Relaxed structures from a DFT study of the aqueous cleavage of the Ge-Si bond of Ge(SiH3)F2-SiH3 (a cluster model of SiGe) by water; 3 further explicit waters

They can include metastable forms and fragments. Learned potentials proposed many of the starting structures.

The reactants' complex (2 F, 1 Ge, 14 H, 4 O and 2 Si atoms, singlet), relaxed in B3LYP-D4 in a continuum of water:
23
pbc="F F F"
F 0.243 3.179 -1.358
Ge -0.328 1.884 -0.203
F -1.391 3.031 0.744
Si -1.847 0.53 -1.461
Si 1.543 1.44 1.219
O -1.289 0.166 1.74
O 1.276 0.367 -1.846
O -0.595 -2.422 1
O 1.487 -2.177 -0.85
H -1.448 -0.89 -1.353
H -1.817 0.964 -2.879
H -3.213 0.716 -0.913
H 2.758 2.027 0.601
H 1.304 2.07 2.54
H 1.71 -0.022 1.373
H -2.248 0.206 1.869
H -0.389 -3.011 1.744
H 1.412 -0.549 -1.497
H -1.337 -2.851 0.544
H 0.782 -2.283 -0.17
H -1.095 -0.774 1.525
H 2.318 -2.322 -0.372
H 2.165 0.72 -1.998

The products' complex (2 F, 1 Ge, 14 H, 4 O and 2 Si atoms, singlet), relaxed in B3LYP-D4 in a continuum of water:
23
pbc="F F F"
F 0.837 2.159 -3.129
Ge 0.921 1.117 -1.692
F 0.559 2.351 -0.459
Si 3.057 0.069 -1.353
Si 0.365 0.568 2.466
O -0.465 -2.218 -0.711
O -2.351 -1.53 1.137
O -2.711 0.867 -0.171
O -0.575 0.186 -1.834
H 3.859 1.02 -0.555
H 3.62 -0.166 -2.699
H 2.773 -1.187 -0.628
H 1.47 1.506 2.784
H 0.714 -0.208 1.253
H -0.885 1.33 2.24
H 0.177 -0.366 3.604
H -0.493 -0.738 -1.445
H -1.13 -2.069 0.01
H -3.169 -2.047 1.091
H -2.432 1.585 0.418
H -2.57 -0.658 0.722
H -1.957 0.747 -0.793
H 0.385 -2.316 -0.255

An intermediate (2 F, 1 Ge, 14 H, 4 O and 2 Si atoms, singlet), relaxed in B3LYP-D4 in a continuum of water:
23
pbc="F F F"
F -0.128 -0.534 2.168
Ge 0.335 0.934 1.197
F 0.019 2.065 2.622
Si -1.464 1.52 -0.282
Si 2.727 1.042 1.04
O -1.29 -2.617 -0.817
O 0.75 -0.818 -0.479
O -2.326 -2.119 1.678
O 1.495 0.351 -2.865
H -0.877 1.864 -1.599
H -2.2 2.683 0.271
H -2.364 0.351 -0.406
H 3.221 2.183 1.849
H 3.275 -0.233 1.56
H 3.098 1.226 -0.383
H -1.905 -2.315 -1.502
H -1.767 -2.474 0.037
H 0.016 -1.463 -0.64
H 0.994 -0.451 -1.362
H -3.126 -1.571 1.667
H -1.607 -1.507 1.936
H 2.295 0.851 -2.637
H 0.831 1.033 -3.052

An intermediate (2 F, 1 Ge, 14 H, 4 O and 2 Si atoms, singlet), relaxed in B3LYP-D4 in a continuum of water:
23
pbc="F F F"
F -0.284 -1.372 -3.389
Ge -0.753 -0.874 -1.75
F -0.383 -2.418 -0.916
Si -3.053 -0.245 -1.5
Si -0.742 2.669 0.302
O 1.731 -2.91 0.838
O 2.377 -0.461 0.419
O 0.55 0.227 -1.267
O 1.805 1.026 2.441
H -3.279 -0.166 -0.043
H -3.188 1.06 -2.179
H -3.853 -1.309 -2.144
H -0.196 2.779 1.728
H -2.218 2.71 0.657
H -0.559 4.125 -0.092
H 0.976 -2.954 0.219
H 2.375 -3.557 0.506
H 2.192 -1.447 0.633
H 2.157 0.099 1.249
H 1.685 -0.203 -0.289
H 0.131 1.078 -0.79
H 1.075 1.618 2.169
H 1.454 0.526 3.196

An intermediate (2 F, 1 Ge, 14 H, 4 O and 2 Si atoms, singlet), relaxed in B3LYP-D4 in a continuum of water:
23
pbc="F F F"
F 0.458 1.364 1.111
Ge 1.485 0.088 -0.088
F 2.372 -1.284 -1.103
Si 0.243 1.002 -1.921
Si 3.452 0.885 1.019
O 0.596 -1.263 0.836
O -2.93 -1.736 -1.427
O -1.928 -1.223 0.921
O -2.113 1.273 1.407
H -1.206 0.778 -1.679
H 0.495 2.463 -2.002
H 0.621 0.372 -3.212
H 3.325 0.605 2.473
H 3.565 2.353 0.819
H 4.682 0.232 0.503
H -0.888 -1.283 0.866
H 0.928 -2.119 0.517
H -2.687 -2.618 -1.753
H -2.574 -1.119 -2.087
H -2.117 -0.232 1.135
H -2.305 -1.426 0
H -1.126 1.408 1.342
H -2.349 1.481 2.325
